Relaxed structures: Mg2Rh5AlB2

The amount of Ni in Mg2Rh5AlB2 was varied, by putting it in place of one Rh atom (4-fold site) in cells of 40 and 20 atoms. In each cell the atoms and the lattice relaxed.

Mg2Rh5AlB2 (P4/mbm), relaxed in HSE03:
{"group": "P4/mbm", "cell": {"a": 9.301, "c": 2.893}, "sites": [["Al", "2a", 0, 0, 0], ["B", "4g", 0.1254, 0.3746, 0], ["Mg", "4g", 0.1758, 0.6758, 0], ["Rh", "2c", 0, 0.5, 0.5], ["Rh", "8j", 0.0715, 0.2146, 0.5]]}

Mg2Rh5AlB2 (P4/mbm), relaxed in HSE06:
{"group": "P4/mbm", "cell": {"a": 9.294, "c": 2.891}, "sites": [["Al", "2a", 0, 0, 0], ["B", "4g", 0.1254, 0.3746, 0], ["Mg", "4g", 0.1757, 0.6757, 0], ["Rh", "2c", 0, 0.5, 0.5], ["Rh", "8j", 0.0716, 0.2146, 0.5]]}

Ni substituting for Rh (4-fold site) in Mg2Rh5AlB2 (P4/mbm), 5% Ni, relaxed in r2SCAN:
{"group": "Cmmm", "cell": {"a": 13.095, "b": 13.195, "c": 5.813}, "sites": [["Al", "8m", 0.25, 0.25, 0.249], ["B", "8n", 0, 0.1256, 0.2501], ["B", "8o", 0.1238, 0.5, 0.2485], ["Mg", "8n", 0, 0.3235, 0.2501], ["Mg", "8o", 0.1776, 0, 0.2497], ["Ni", "2b", 0, 0.5, 0], ["Rh", "2a", 0, 0, 0], ["Rh", "2c", 0, 0.5, 0.5], ["Rh", "2d", 0, 0, 0.5], ["Rh", "8p", 0.1077, 0.1776, 0], ["Rh", "8p", 0.1719, 0.3933, 0], ["Rh", "8q", 0.1075, 0.1776, 0.5], ["Rh", "8q", 0.1764, 0.3928, 0.5]]}

Ni substituting for Rh (4-fold site) in Mg2Rh5AlB2 (P4/mbm), 5% Ni, relaxed in PBEsol:
{"group": "Cmmm", "cell": {"a": 13.066, "b": 13.154, "c": 5.789}, "sites": [["Al", "8m", 0.25, 0.25, 0.2491], ["B", "8n", 0, 0.1256, 0.2501], ["B", "8o", 0.1236, 0.5, 0.2484], ["Mg", "8n", 0, 0.3237, 0.25], ["Mg", "8o", 0.1776, 0, 0.2497], ["Ni", "2b", 0, 0.5, 0], ["Rh", "2a", 0, 0, 0], ["Rh", "2c", 0, 0.5, 0.5], ["Rh", "2d", 0, 0, 0.5], ["Rh", "8p", 0.1078, 0.1776, 0], ["Rh", "8p", 0.1721, 0.3931, 0], ["Rh", "8q", 0.1077, 0.1774, 0.5], ["Rh", "8q", 0.1763, 0.3926, 0.5]]}

Ni substituting for Rh (4-fold site) in Mg2Rh5AlB2 (P4/mbm), 5% Ni, relaxed in HSE03:
{"group": "Cmmm", "cell": {"a": 13.071, "b": 13.163, "c": 5.788}, "sites": [["Al", "8m", 0.25, 0.25, 0.2491], ["B", "8n", 0, 0.1255, 0.2502], ["B", "8o", 0.1244, 0.5, 0.2491], ["Mg", "8n", 0, 0.3237, 0.2503], ["Mg", "8o", 0.1772, 0, 0.2497], ["Ni", "2b", 0, 0.5, 0], ["Rh", "2a", 0, 0, 0], ["Rh", "2c", 0, 0.5, 0.5], ["Rh", "2d", 0, 0, 0.5], ["Rh", "8p", 0.1075, 0.1779, 0], ["Rh", "8p", 0.1722, 0.3935, 0], ["Rh", "8q", 0.1073, 0.1778, 0.5], ["Rh", "8q", 0.1766, 0.3928, 0.5]]}

Ni substituting for Rh (4-fold site) in Mg2Rh5AlB2 (P4/mbm), 5% Ni, relaxed in HSE06:
{"group": "Cmmm", "cell": {"a": 13.063, "b": 13.154, "c": 5.783}, "sites": [["Al", "8m", 0.25, 0.25, 0.2491], ["B", "8n", 0, 0.1255, 0.2501], ["B", "8o", 0.1245, 0.5, 0.2492], ["Mg", "8n", 0, 0.3237, 0.2503], ["Mg", "8o", 0.1771, 0, 0.2497], ["Ni", "2b", 0, 0.5, 0], ["Rh", "2a", 0, 0, 0], ["Rh", "2c", 0, 0.5, 0.5], ["Rh", "2d", 0, 0, 0.5], ["Rh", "8p", 0.1075, 0.1779, 0], ["Rh", "8p", 0.1722, 0.3935, 0], ["Rh", "8q", 0.1074, 0.1779, 0.5], ["Rh", "8q", 0.1766, 0.3928, 0.5]]}

Ni substituting for Rh (4-fold site) in Mg2Rh5AlB2 (P4/mbm), 10% Ni, relaxed in r2SCAN:
{"group": "Cmmm", "cell": {"a": 12.962, "b": 13.194, "c": 2.911}, "sites": [["Al", "4e", 0.25, 0.25, 0], ["B", "4g", 0.1183, 0.5, 0], ["B", "4i", 0, 0.125, 0], ["Mg", "4g", 0.1798, 0, 0], ["Mg", "4i", 0, 0.3238, 0], ["Ni", "2c", 0, 0.5, 0.5], ["Rh", "2d", 0, 0, 0.5], ["Rh", "8q", 0.1083, 0.1771, 0.5], ["Rh", "8q", 0.1708, 0.3935, 0.5]]}

Ni substituting for Rh (4-fold site) in Mg2Rh5AlB2 (P4/mbm), 10% Ni, relaxed in PBEsol:
{"group": "Cmmm", "cell": {"a": 12.942, "b": 13.148, "c": 2.899}, "sites": [["Al", "4e", 0.25, 0.25, 0], ["B", "4g", 0.1184, 0.5, 0], ["B", "4i", 0, 0.125, 0], ["Mg", "4g", 0.1796, 0, 0], ["Mg", "4i", 0, 0.3241, 0], ["Ni", "2c", 0, 0.5, 0.5], ["Rh", "2d", 0, 0, 0.5], ["Rh", "8q", 0.1084, 0.1772, 0.5], ["Rh", "8q", 0.171, 0.3934, 0.5]]}

Ni substituting for Rh (4-fold site) in Mg2Rh5AlB2 (P4/mbm), 10% Ni, relaxed in HSE03:
{"group": "Cmmm", "cell": {"a": 12.951, "b": 13.164, "c": 2.896}, "sites": [["Al", "4e", 0.25, 0.25, 0], ["B", "4g", 0.1198, 0.5, 0], ["B", "4i", 0, 0.1242, 0], ["Mg", "4g", 0.1789, 0, 0], ["Mg", "4i", 0, 0.3238, 0], ["Ni", "2c", 0, 0.5, 0.5], ["Rh", "2d", 0, 0, 0.5], ["Rh", "8q", 0.108, 0.1778, 0.5], ["Rh", "8q", 0.1711, 0.3934, 0.5]]}

Ni substituting for Rh (4-fold site) in Mg2Rh5AlB2 (P4/mbm), 10% Ni, relaxed in HSE06:
{"group": "Cmmm", "cell": {"a": 12.944, "b": 13.156, "c": 2.893}, "sites": [["Al", "4e", 0.25, 0.25, 0], ["B", "4g", 0.1199, 0.5, 0], ["B", "4i", 0, 0.1242, 0], ["Mg", "4g", 0.1788, 0, 0], ["Mg", "4i", 0, 0.3238, 0], ["Ni", "2c", 0, 0.5, 0.5], ["Rh", "2d", 0, 0, 0.5], ["Rh", "8q", 0.108, 0.1779, 0.5], ["Rh", "8q", 0.1711, 0.3934, 0.5]]}
